Relaxed structures from a DFT study of interstitial H in amorphous InGaZnO4 (cooled at 270 K/ps)

They can include metastable forms and reference structures, such as a clean host or a free molecule. Learned potentials proposed many of the starting structures, and made any amorphous part.

A periodic cell (Ga24HIn24O96Zn24, charge +1), relaxed in r2SCAN:
169
Lattice="12.8965 0 0 0 12.8965 0 0 0 12.8965" pbc="T T T"
O 0.57 0.556 0.025
In 6.27 8.176 0.029
O 0.603 4.639 0.131
O 12.276 7.084 0.058
In 0.44 8.874 0.142
In 8.764 0.281 0.166
In 12.872 2.545 0.184
O 6.174 2.514 0.354
Zn 5.358 4.541 0.514
Ga 3.091 7.414 0.531
In 3.445 11.029 0.524
O 6.871 5.807 0.691
O 10.52 9.505 0.755
Zn 8.623 9.89 0.861
O 5.244 10.096 0.86
Ga 0.237 11.91 0.864
O 9.882 5.978 1.133
O 8.934 2 1.295
In 11.893 5.369 1.255
O 4.726 7.471 1.276
O 4.422 0.027 1.48
Zn 3.365 1.891 1.478
O 11.544 3.339 1.602
O 4.042 3.952 1.701
In 2.094 4.687 1.697
O 1.804 6.78 1.746
O 7.41 8.671 1.69
O 1.797 11.339 1.653
In 6.307 11.726 1.653
O 8.517 11.684 1.685
O 1.482 2.586 1.785
O 11.882 11.709 2.145
In 7.073 2.352 2.183
O 12.858 9.078 2.351
Ga 10.242 2.523 2.506
Zn 6.645 5.896 2.585
Zn 4.894 8.967 2.611
Ga 11.137 9.948 2.559
O 6.853 0.466 2.999
Zn 10.036 6.799 3.004
O 11.922 6.108 3.236
Zn 0.586 7.386 3.183
Zn 1.428 10.215 3.151
O 10.5 0.905 3.393
O 6.695 3.893 3.437
O 9.99 8.687 3.431
O 3.105 9.22 3.351
Zn 7.928 8.466 3.505
O 3.53 1.958 3.56
O 8.227 6.445 3.608
O 5.369 11.121 3.553
O 5.082 5.956 3.697
In 8.743 12.414 3.749
O 2.164 4.463 3.819
In 4.734 0.223 3.854
In 1.335 2.287 3.887
In 4.513 3.923 3.865
Ga 11.861 12.57 3.924
O 0.781 0.15 4.015
O 9.653 3.484 3.977
O 10.621 11.14 4.125
O 5.995 8.56 4.397
O 7.995 10.47 4.377
O 12.355 2.966 4.677
Zn 11.7 4.823 4.711
In 8.227 4.796 4.93
O 1.323 7.667 5.02
Ga 6.257 10.339 4.98
Ga 3.002 8.703 5.06
O 0.899 10.44 5.099
Ga 5.553 6.895 5.191
O 5.523 1.648 5.273
O 8.56 0.844 5.415
In 10.372 1.964 5.42
In 9.689 9.808 5.49
Ga 1.569 12.191 5.472
O 3.386 12.586 5.462
In 2.32 5.551 5.573
O 11.62 0.256 5.804
O 3.812 7.149 5.779
O 10.198 5.539 5.855
Zn 3.718 2.003 5.973
O 3.963 4.081 5.971
O 11.463 8.655 5.955
O 1.671 2.187 6.051
O 6.883 6.09 6.131
Ga 0.371 8.927 6.1
Ga 7.111 1.716 6.179
O 0.251 5.044 6.257
O 7.807 3.425 6.524
O 8.895 8.108 6.512
Ga 0.08 3.15 6.552
Ga 10.495 7.208 6.604
O 3.33 9.66 6.584
O 6.084 11.114 6.585
Zn 4.178 11.42 6.883
O 11.121 3.043 7.034
O 9.35 11.158 7.049
O 1.287 12.418 7.265
In 11.145 12.036 7.427
Ga 7.618 7.361 7.65
Zn 3.841 8.023 7.608
Zn 6.819 4.693 7.665
O 2.493 5.582 7.686
Zn 7.559 11.796 7.655
O 6.796 0.888 7.801
O 5.833 7.964 7.788
O 0.703 8.268 7.808
Zn 1.912 1.273 7.94
Ga 3.775 4.184 7.921
O 3.8 2.174 8.022
In 10.1 4.636 8.001
In 0.506 6.184 8.049
O 11.267 6.729 8.239
O 8.376 5.733 8.329
O 0.598 2.789 8.429
O 12.307 10.668 8.537
O 4.229 12.45 8.636
Ga 5.246 1.123 8.737
O 5.265 4.929 8.664
Ga 1.038 11.477 8.842
O 10.763 0.385 9.061
O 7.769 8.51 9.22
In 12.068 8.678 9.312
O 3.762 7.845 9.506
Ga 5.844 8.526 9.58
O 2.343 10.443 9.578
O 7.942 11.816 9.567
O 0.959 0.246 9.704
O 10.614 3.493 9.655
In 12.085 1.812 9.832
O 3.072 4.107 9.815
Ga 1.288 3.838 9.871
O 0.354 5.373 9.948
Ga 3.944 11.249 9.991
Ga 9.385 12.719 10.098
O 5.418 10.22 10.239
O 5.67 1.784 10.441
In 4.346 5.997 10.414
H 7.663 1.443 10.489
Zn 2.349 8.672 10.495
O 10.512 9.165 10.612
Ga 8.761 8.546 10.695
O 0.536 8.187 10.833
O 8.568 1.446 10.876
Zn 4.095 2.999 10.982
O 0.858 2.541 11.089
O 5.866 7.397 11.072
Zn 6.942 11.14 11.082
Ga 9.773 3.027 11.182
In 1.995 0.66 11.448
Zn 6.748 3.249 11.481
O 5.246 4.476 11.52
Zn 0.794 6.223 11.645
O 3.559 12.095 11.601
O 11.128 2.017 11.837
O 8.469 4.088 11.821
O 9.037 7.061 11.752
O 9.9 12.11 11.752
O 2.802 6.343 11.945
Zn 10.963 10.556 11.931
O 7.8 9.584 11.954
O 3.453 1.841 12.357
O 12.819 10.741 12.355
Zn 5.219 0.854 12.469
O 6.781 12.516 12.534
O 2.537 9.085 12.712
Ga 8.504 5.652 12.795
Zn 10.461 7.7 12.871

A periodic cell (Ga24HIn24O96Zn24, charge +1), relaxed in HSE06:
169
Lattice="12.8965 0 0 0 12.8965 0 0 0 12.8965" pbc="T T T"
O 0.566 0.562 0.033
In 6.256 8.192 0.028
O 12.295 7.083 0.061
In 0.435 8.881 0.124
In 8.739 0.262 0.191
In 12.87 2.546 0.184
O 0.6 4.629 0.153
O 6.18 2.527 0.36
Zn 5.351 4.54 0.513
Ga 3.077 7.407 0.52
In 3.443 11.024 0.522
O 6.883 5.78 0.696
O 10.507 9.504 0.759
Zn 8.609 9.878 0.877
O 5.236 10.107 0.881
Ga 0.243 11.915 0.876
O 9.894 5.984 1.121
In 11.887 5.359 1.248
O 4.716 7.474 1.246
O 8.926 1.973 1.308
O 4.421 0.036 1.483
Zn 3.355 1.891 1.481
O 11.522 3.332 1.578
O 4.026 3.954 1.699
In 2.082 4.671 1.718
O 1.821 6.752 1.748
O 7.402 8.638 1.685
O 1.808 11.349 1.651
In 6.285 11.741 1.667
O 8.486 11.674 1.698
O 1.472 2.582 1.806
In 7.073 2.352 2.183
O 11.9 11.7 2.165
O 12.863 9.073 2.338
Ga 10.242 2.512 2.507
Zn 6.676 5.882 2.588
Zn 4.886 8.939 2.608
Ga 11.144 9.944 2.557
O 6.856 0.477 2.994
Zn 10.047 6.798 3.003
Zn 1.437 10.204 3.137
O 11.928 6.091 3.219
Zn 0.591 7.377 3.167
O 10.499 0.898 3.395
O 6.684 3.878 3.433
O 9.992 8.688 3.423
O 3.112 9.216 3.363
Zn 7.933 8.461 3.502
O 3.538 1.968 3.578
O 8.245 6.43 3.616
O 5.381 11.15 3.568
O 5.099 5.957 3.684
O 2.174 4.465 3.832
In 8.736 12.414 3.752
In 4.734 0.232 3.87
In 1.339 2.276 3.903
In 4.505 3.943 3.851
Ga 11.853 12.566 3.938
O 0.768 0.152 4.045
O 9.648 3.468 3.976
O 10.613 11.137 4.12
O 5.998 8.564 4.391
O 8.002 10.472 4.384
O 12.364 2.963 4.674
Zn 11.703 4.821 4.716
In 8.23 4.789 4.933
O 1.322 7.663 5.017
Ga 6.264 10.341 4.975
Ga 2.994 8.696 5.067
O 0.912 10.425 5.1
Ga 5.555 6.895 5.177
O 5.526 1.613 5.291
O 8.564 0.849 5.406
In 10.373 1.96 5.414
In 9.693 9.817 5.491
Ga 1.574 12.172 5.477
O 3.383 12.567 5.452
In 2.327 5.541 5.58
O 11.591 0.247 5.817
O 10.195 5.548 5.846
O 3.814 7.142 5.772
O 11.455 8.654 5.945
Zn 3.73 2.03 5.968
O 3.979 4.09 5.965
O 1.672 2.208 6.056
O 6.886 6.104 6.12
Ga 0.36 8.914 6.087
Ga 7.116 1.71 6.179
O 0.251 5.047 6.259
Ga 0.074 3.158 6.549
O 7.78 3.429 6.504
O 8.902 8.123 6.521
Ga 10.49 7.21 6.601
O 3.34 9.654 6.579
O 6.094 11.093 6.587
Zn 4.192 11.422 6.878
O 11.109 3.067 7.006
O 9.363 11.156 7.049
O 1.293 12.419 7.265
In 11.136 12.043 7.447
Zn 3.877 8.037 7.6
Zn 6.812 4.714 7.651
O 2.473 5.553 7.676
Ga 7.63 7.371 7.653
Zn 7.565 11.787 7.664
O 6.802 0.889 7.803
O 5.852 7.967 7.806
O 0.67 8.258 7.799
Zn 1.906 1.28 7.928
Ga 3.775 4.182 7.923
O 3.808 2.174 8.016
In 10.11 4.651 7.996
In 0.5 6.182 8.044
O 11.265 6.719 8.227
O 8.384 5.735 8.306
O 0.58 2.784 8.43
O 12.312 10.68 8.536
O 4.247 12.446 8.646
Ga 5.252 1.123 8.735
O 5.258 4.933 8.664
Ga 1.042 11.489 8.842
O 10.776 0.38 9.085
O 7.775 8.5 9.237
In 12.069 8.696 9.31
O 3.765 7.832 9.498
O 10.604 3.491 9.629
Ga 5.855 8.527 9.592
O 2.344 10.445 9.568
O 7.96 11.821 9.578
O 0.975 0.25 9.708
In 12.087 1.821 9.837
O 3.067 4.097 9.808
Ga 1.288 3.831 9.863
O 0.364 5.37 9.936
Ga 3.939 11.25 9.995
Ga 9.386 12.74 10.118
O 5.413 10.22 10.244
O 5.677 1.795 10.432
In 4.349 6 10.412
H 7.667 1.462 10.473
Zn 2.341 8.663 10.466
O 10.515 9.176 10.605
Ga 8.77 8.549 10.705
O 0.526 8.201 10.822
O 8.565 1.463 10.865
Zn 4.101 2.998 10.976
O 0.857 2.542 11.088
O 5.854 7.408 11.084
Zn 6.946 11.139 11.08
Ga 9.773 3.035 11.159
In 1.985 0.658 11.458
Zn 6.749 3.267 11.484
O 5.236 4.483 11.52
Zn 0.79 6.219 11.639
O 3.521 12.074 11.606
O 11.141 2.049 11.812
O 8.481 4.097 11.813
O 9.05 7.064 11.751
O 9.893 12.135 11.775
O 2.793 6.366 11.918
Zn 10.946 10.566 11.942
O 7.799 9.581 11.958
O 3.45 1.83 12.346
O 12.801 10.745 12.378
Zn 5.225 0.873 12.484
O 6.774 12.516 12.546
O 2.519 9.083 12.735
Ga 8.509 5.658 12.79
Zn 10.476 7.696 12.873

A periodic cell (Ga24HIn24O96Zn24, charge -1), relaxed in r2SCAN:
169
Lattice="12.8965 0 0 0 12.8965 0 0 0 12.8965" pbc="T T T"
Zn 10.462 7.733 0.015
In 8.704 0.386 0.086
O 0.751 0.573 0.109
O 0.61 4.651 0.136
O 12.285 7.103 0.08
In 6.275 8.175 0.054
In 0.008 2.527 0.213
In 0.442 8.896 0.173
O 6.213 2.409 0.344
Zn 5.462 4.371 0.396
Ga 3.109 7.413 0.548
In 3.439 11.032 0.504
O 6.857 5.811 0.667
O 10.536 9.551 0.75
Zn 8.642 9.977 0.791
O 5.241 10.095 0.849
Ga 0.264 11.928 0.856
O 9.897 6.005 1.143
In 11.907 5.374 1.266
O 4.725 7.526 1.325
Zn 3.34 1.862 1.446
O 8.933 1.985 1.403
O 4.371 12.881 1.538
O 11.576 3.348 1.645
In 2.153 4.701 1.646
O 7.499 8.693 1.633
O 1.778 11.227 1.638
In 6.308 11.729 1.628
O 8.535 11.752 1.633
O 4.105 3.962 1.661
O 1.494 2.628 1.814
O 1.816 6.793 1.771
In 7.041 2.299 2.207
O 11.94 11.723 2.177
O 12.857 9.076 2.396
Ga 10.269 2.532 2.546
Zn 6.677 5.847 2.552
Zn 4.843 9.034 2.633
Ga 11.147 9.963 2.553
O 6.828 0.413 3.016
Zn 10.066 6.79 3.024
Zn 0.595 7.389 3.217
Zn 1.398 10.256 3.233
O 11.943 6.088 3.267
O 10.561 0.918 3.436
O 6.734 3.873 3.438
Zn 7.948 8.453 3.447
O 10.01 8.68 3.438
O 3.073 9.251 3.42
O 5.362 11.06 3.52
O 3.528 1.959 3.553
O 8.246 6.428 3.598
O 5.128 5.941 3.666
In 8.773 12.427 3.699
In 4.68 0.166 3.831
In 4.53 3.929 3.818
O 2.193 4.486 3.788
In 1.366 2.307 3.906
O 9.747 3.52 4.032
Ga 11.889 12.561 3.97
O 0.796 0.166 4.091
O 10.633 11.138 4.12
O 8.024 10.476 4.319
O 6.045 8.54 4.361
O 12.403 2.942 4.74
Zn 11.687 4.78 4.737
In 8.26 4.798 4.946
Ga 6.298 10.321 4.932
O 1.304 7.692 5.07
Ga 2.99 8.701 5.117
O 5.543 1.627 5.19
Ga 5.591 6.886 5.151
O 0.875 10.501 5.192
O 8.581 0.87 5.354
In 10.408 1.948 5.466
In 2.335 5.559 5.545
In 9.692 9.786 5.468
O 3.383 12.505 5.459
Ga 1.547 12.259 5.608
O 3.846 7.136 5.713
O 11.617 0.212 5.877
Zn 3.78 2.047 5.923
O 3.983 4.134 5.93
O 10.22 5.54 5.881
O 11.464 8.641 5.976
Ga 7.114 1.704 6.124
O 1.744 2.175 6.08
O 6.904 6.096 6.131
Ga 0.361 8.974 6.171
O 0.312 5.008 6.301
O 7.783 3.415 6.5
O 8.9 8.104 6.542
O 6.075 11.049 6.539
Ga 0.126 3.11 6.607
Ga 10.498 7.199 6.637
O 3.284 9.564 6.688
Zn 4.166 11.309 6.869
O 9.266 11.125 7.009
O 11.141 3.067 7.063
O 1.374 12.52 7.427
In 10.995 12.046 7.514
Zn 3.809 7.803 7.636
Zn 7.498 11.769 7.642
O 6.841 0.859 7.731
Zn 6.853 4.675 7.673
O 2.592 5.709 7.659
Ga 7.605 7.351 7.664
O 5.809 7.931 7.808
O 4.034 2.248 7.89
Ga 3.842 4.226 7.891
O 0.706 8.258 7.852
Zn 2.119 1.348 8.044
In 10.159 4.637 8.097
In 0.563 6.183 8.059
O 8.406 5.721 8.327
O 11.29 6.703 8.263
O 12.272 10.601 8.378
O 0.61 2.708 8.452
O 5.296 5.021 8.636
O 4.356 12.35 8.558
Ga 5.301 1.059 8.697
Ga 0.896 11.524 8.923
O 10.495 0.506 9.001
O 7.744 8.488 9.236
In 12.066 8.665 9.33
O 3.754 7.785 9.565
Ga 5.798 8.492 9.6
O 2.273 10.518 9.623
O 7.803 11.85 9.551
H 2.722 1.162 9.659
O 10.653 3.482 9.749
O 3.078 4.085 9.752
In 12.01 1.709 9.896
Ga 1.285 3.781 9.872
O 0.421 5.366 9.946
Ga 3.924 11.273 9.97
Ga 9.106 0.052 10.107
O 0.359 12.86 10.056
O 5.344 10.166 10.276
O 5.542 1.64 10.425
In 4.405 5.923 10.483
Zn 2.35 8.717 10.472
O 10.512 9.195 10.601
Ga 8.761 8.564 10.696
O 0.551 8.17 10.842
Zn 4.092 2.924 10.915
O 8.511 1.579 11.079
O 0.791 2.548 11.103
O 5.877 7.369 11.104
Zn 6.878 11.131 11.074
In 1.966 0.678 11.306
Ga 9.791 2.99 11.287
Zn 6.895 2.887 11.37
O 5.391 4.312 11.405
O 3.586 12.102 11.605
Zn 0.833 6.217 11.656
O 9.764 12.117 11.663
O 9.061 7.091 11.764
O 11.158 1.98 11.95
O 8.5 4.1 11.881
O 7.781 9.594 11.931
Zn 10.941 10.668 11.871
O 2.86 6.231 12.037
Zn 5.138 0.788 12.372
O 3.423 1.854 12.38
O 12.782 10.745 12.373
O 6.718 12.486 12.533
O 2.538 9.056 12.687
Ga 8.509 5.664 12.788

A periodic cell (Ga24HIn24O96Zn24, charge -1), relaxed in HSE06:
169
Lattice="12.8965 0 0 0 12.8965 0 0 0 12.8965" pbc="T T T"
Zn 10.474 7.724 0.017
In 8.68 0.376 0.096
O 0.736 0.575 0.1
O 12.301 7.097 0.078
In 6.267 8.185 0.055
In 0.438 8.896 0.149
In 0.011 2.526 0.214
O 0.61 4.641 0.159
O 6.217 2.422 0.351
Zn 5.455 4.373 0.398
Ga 3.099 7.407 0.536
In 3.44 11.034 0.505
O 6.868 5.79 0.673
O 10.519 9.544 0.758
Zn 8.624 9.968 0.811
O 5.236 10.114 0.867
Ga 0.271 11.932 0.864
O 9.906 6.004 1.133
In 11.899 5.361 1.257
O 4.717 7.537 1.296
O 8.928 1.966 1.407
Zn 3.334 1.863 1.456
O 11.557 3.338 1.622
O 7.484 8.67 1.635
O 1.796 11.253 1.639
O 8.505 11.749 1.641
In 6.288 11.752 1.64
O 4.37 12.892 1.559
O 4.084 3.969 1.66
In 2.135 4.685 1.673
O 1.484 2.619 1.839
O 1.834 6.766 1.767
In 7.045 2.302 2.205
O 11.961 11.711 2.195
O 12.864 9.069 2.376
Ga 10.267 2.52 2.542
Zn 6.697 5.838 2.558
Zn 4.849 9.023 2.631
Ga 11.155 9.957 2.551
O 6.835 0.429 3.013
Zn 10.074 6.786 3.024
O 11.949 6.072 3.246
Zn 0.6 7.376 3.194
Zn 1.409 10.241 3.21
O 10.556 0.909 3.433
O 6.712 3.862 3.431
Zn 7.954 8.448 3.449
O 10.014 8.679 3.435
O 3.084 9.245 3.424
O 5.379 11.084 3.533
O 3.536 1.975 3.581
O 8.259 6.413 3.604
O 5.137 5.951 3.659
In 8.766 12.427 3.7
In 4.678 0.173 3.842
In 4.517 3.956 3.802
O 2.196 4.49 3.803
In 1.369 2.296 3.925
O 9.729 3.497 4.026
Ga 11.88 12.557 3.981
O 0.782 0.169 4.123
O 10.627 11.134 4.112
O 8.033 10.478 4.33
O 6.048 8.546 4.362
O 12.406 2.939 4.737
Zn 11.697 4.783 4.744
In 8.263 4.793 4.948
Ga 6.307 10.325 4.931
Ga 5.589 6.889 5.146
O 1.306 7.683 5.058
Ga 2.984 8.691 5.114
O 5.543 1.571 5.218
O 0.881 10.477 5.185
O 8.586 0.867 5.353
O 3.377 12.477 5.44
In 10.406 1.946 5.457
In 9.699 9.796 5.471
In 2.343 5.548 5.557
Ga 1.552 12.227 5.604
O 3.846 7.132 5.72
O 11.585 0.207 5.884
Zn 3.793 2.081 5.915
O 4.007 4.144 5.921
O 10.213 5.55 5.859
O 11.455 8.637 5.968
Ga 7.117 1.692 6.128
O 1.744 2.21 6.085
O 6.908 6.111 6.122
Ga 0.352 8.951 6.148
O 0.304 5.015 6.299
O 7.752 3.416 6.476
O 8.907 8.117 6.548
O 6.089 11.03 6.545
Ga 0.117 3.121 6.605
Ga 10.491 7.197 6.631
O 3.296 9.569 6.67
Zn 4.184 11.321 6.863
O 11.126 3.091 7.035
O 9.284 11.121 7.014
O 1.376 12.513 7.417
In 10.992 12.052 7.529
Zn 3.847 7.861 7.628
O 6.84 0.861 7.741
Zn 6.846 4.694 7.656
O 2.562 5.661 7.651
Ga 7.618 7.36 7.665
Zn 7.507 11.764 7.653
O 5.831 7.941 7.823
O 0.676 8.247 7.836
O 4.027 2.25 7.888
Ga 3.837 4.222 7.896
Zn 2.106 1.351 8.031
In 10.166 4.645 8.097
In 0.555 6.179 8.055
O 11.286 6.692 8.249
O 8.415 5.72 8.302
O 12.268 10.618 8.401
O 0.59 2.707 8.452
O 5.288 5.018 8.636
O 4.359 12.353 8.568
Ga 5.296 1.066 8.697
Ga 0.903 11.532 8.921
O 10.514 0.494 9.026
O 7.752 8.473 9.253
In 12.067 8.68 9.325
O 3.757 7.779 9.552
Ga 5.812 8.495 9.612
O 2.277 10.52 9.615
O 7.827 11.853 9.563
H 2.739 1.164 9.67
O 10.64 3.472 9.727
O 3.072 4.083 9.752
In 12.02 1.71 9.909
Ga 1.285 3.778 9.861
O 0.422 5.362 9.934
Ga 3.922 11.278 9.974
O 0.383 12.876 10.047
Ga 9.12 0.056 10.128
O 5.344 10.172 10.271
O 5.546 1.652 10.422
In 4.405 5.928 10.473
Zn 2.348 8.711 10.457
O 10.516 9.193 10.596
Ga 8.769 8.562 10.708
O 0.543 8.182 10.827
Zn 4.09 2.927 10.918
O 8.518 1.577 11.093
O 0.8 2.555 11.105
O 5.861 7.381 11.116
Zn 6.885 11.129 11.075
In 1.969 0.687 11.31
Ga 9.791 2.989 11.27
Zn 6.895 2.904 11.375
O 5.375 4.325 11.407
Zn 0.831 6.209 11.649
O 3.566 12.09 11.61
O 9.764 12.13 11.69
O 9.068 7.09 11.767
O 11.176 2.01 11.928
O 8.513 4.106 11.869
O 7.78 9.588 11.936
Zn 10.928 10.662 11.883
O 2.851 6.262 12.001
Zn 5.144 0.807 12.371
O 3.424 1.848 12.384
O 12.767 10.743 12.398
O 6.708 12.488 12.543
O 2.521 9.057 12.703
Ga 8.511 5.664 12.784

A periodic cell (Ga24HIn24O96Zn24, charge -1), relaxed in r2SCAN:
169
Lattice="12.8965 0 0 0 12.8965 0 0 0 12.8965" pbc="T T T"
O 12.275 7.096 0.032
Zn 10.438 7.749 0.044
In 8.648 0.399 0.116
O 0.597 0.559 0.086
In 6.345 8.113 0.063
In 0.446 8.883 0.067
In 0.021 2.545 0.217
O 6.338 2.527 0.206
O 0.612 4.633 0.156
Zn 5.491 4.391 0.395
In 3.5 10.788 0.401
Ga 3.105 7.341 0.525
O 6.894 5.781 0.638
O 10.538 9.567 0.752
Zn 8.602 9.982 0.808
Ga 0.327 11.889 0.897
H 4.351 12.262 0.93
O 5.413 9.942 0.98
O 9.902 5.977 1.107
In 11.897 5.361 1.248
O 4.747 7.381 1.247
O 8.829 2.009 1.406
Zn 3.44 2.023 1.465
O 7.773 8.409 1.531
O 11.55 3.321 1.629
O 1.886 11.296 1.637
O 8.459 11.722 1.622
O 4.106 3.994 1.671
In 2.137 4.706 1.692
In 6.213 11.82 1.707
O 1.573 2.598 1.818
O 1.803 6.764 1.755
O 4.989 1.033 2.026
In 6.844 2.186 2.203
O 11.97 11.677 2.184
O 12.881 9.053 2.338
Ga 10.191 2.533 2.498
Zn 6.708 5.813 2.524
Ga 11.172 9.927 2.541
Zn 4.84 8.854 2.59
Zn 10.017 6.801 2.958
Zn 1.457 10.194 3.125
O 7.046 0.365 3.243
O 11.909 6.102 3.234
Zn 0.587 7.373 3.189
O 10.565 0.905 3.378
O 6.715 3.85 3.43
Zn 7.933 8.477 3.41
O 10.051 8.667 3.447
O 3.096 9.153 3.355
O 5.131 5.973 3.62
O 8.237 6.426 3.61
O 5.285 11.216 3.572
In 8.835 12.373 3.745
O 2.134 4.551 3.816
In 1.347 2.341 3.938
In 4.522 3.989 3.871
Ga 11.913 12.543 3.924
O 0.817 0.184 4.029
O 3.473 2.108 3.95
O 9.728 3.521 4.012
In 4.839 0.359 4.052
O 10.63 11.125 4.115
O 5.994 8.566 4.314
O 8.008 10.391 4.306
O 12.369 2.994 4.69
Zn 11.624 4.812 4.693
In 8.216 4.76 4.897
Ga 6.26 10.366 4.892
Ga 5.591 6.892 5.116
O 1.32 7.659 5.052
Ga 3 8.686 5.072
O 0.949 10.427 5.113
O 5.644 1.782 5.4
In 10.479 1.911 5.366
In 9.712 9.732 5.446
O 8.691 0.816 5.529
Ga 1.598 12.197 5.469
O 3.412 12.557 5.486
In 2.259 5.579 5.596
O 3.848 7.116 5.72
O 11.659 0.169 5.805
Zn 3.731 2.163 5.98
O 3.967 4.206 6.007
O 10.185 5.487 5.954
O 11.495 8.602 5.981
O 1.631 2.301 6.121
O 6.875 6.041 6.078
Ga 0.393 8.934 6.151
Ga 7.25 1.704 6.256
O 0.172 5.089 6.298
O 8.918 8.064 6.514
O 6.099 11.094 6.525
Ga 0.051 3.203 6.601
O 3.379 9.59 6.601
O 7.955 3.453 6.66
Ga 10.511 7.159 6.682
Zn 4.187 11.36 6.856
O 11.127 2.927 7.038
O 9.283 11.066 7.001
O 1.302 12.497 7.246
In 10.979 12.071 7.448
Zn 3.939 7.884 7.546
Zn 6.753 4.767 7.646
O 2.423 5.628 7.703
Ga 7.667 7.38 7.694
Zn 7.529 11.74 7.671
O 6.825 0.856 7.829
O 5.892 7.957 7.786
Zn 1.912 1.337 7.902
Ga 3.727 4.238 7.94
In 9.795 4.32 7.882
O 0.785 8.291 7.873
O 3.794 2.2 8
In 0.42 6.19 8.108
O 11.285 6.923 8.34
O 8.342 5.738 8.351
O 12.255 10.681 8.421
O 0.576 2.811 8.483
O 5.214 5.02 8.632
O 4.218 12.418 8.562
Ga 5.226 1.085 8.685
Ga 0.952 11.538 8.772
O 10.641 0.424 9.072
O 7.788 8.538 9.238
In 11.972 8.744 9.3
O 2.286 10.437 9.335
O 3.772 7.775 9.442
O 10.541 3.424 9.59
Ga 5.856 8.525 9.586
O 7.91 11.824 9.569
O 0.835 0.227 9.736
In 12.069 1.791 9.832
O 3.063 4.119 9.816
Zn 2.113 8.568 9.817
Ga 1.284 3.83 9.923
Ga 3.869 11.199 9.886
O 0.338 5.357 10
Ga 9.192 0.047 10.147
O 5.373 10.218 10.184
O 5.522 1.714 10.386
In 4.378 5.971 10.471
O 10.5 9.293 10.643
Ga 8.777 8.629 10.72
O 0.523 8.203 10.762
Zn 4.094 2.982 10.967
O 8.53 1.578 11.06
O 0.946 2.514 11.131
O 5.853 7.412 11.077
Zn 6.882 11.168 11.066
Ga 9.788 3.004 11.195
Zn 6.928 3.005 11.27
O 5.371 4.383 11.396
In 1.977 0.607 11.457
O 3.359 11.933 11.479
O 8.53 4.17 11.732
Zn 0.81 6.232 11.662
O 9.822 12.192 11.742
O 11.245 2.113 11.827
O 9.059 7.132 11.752
O 7.757 9.633 11.929
O 2.812 6.22 11.983
Zn 10.944 10.705 11.956
Zn 5.294 0.935 12.345
O 3.497 1.755 12.358
O 12.824 10.772 12.357
O 6.68 12.501 12.549
Ga 8.53 5.671 12.736
O 2.529 9.001 12.822
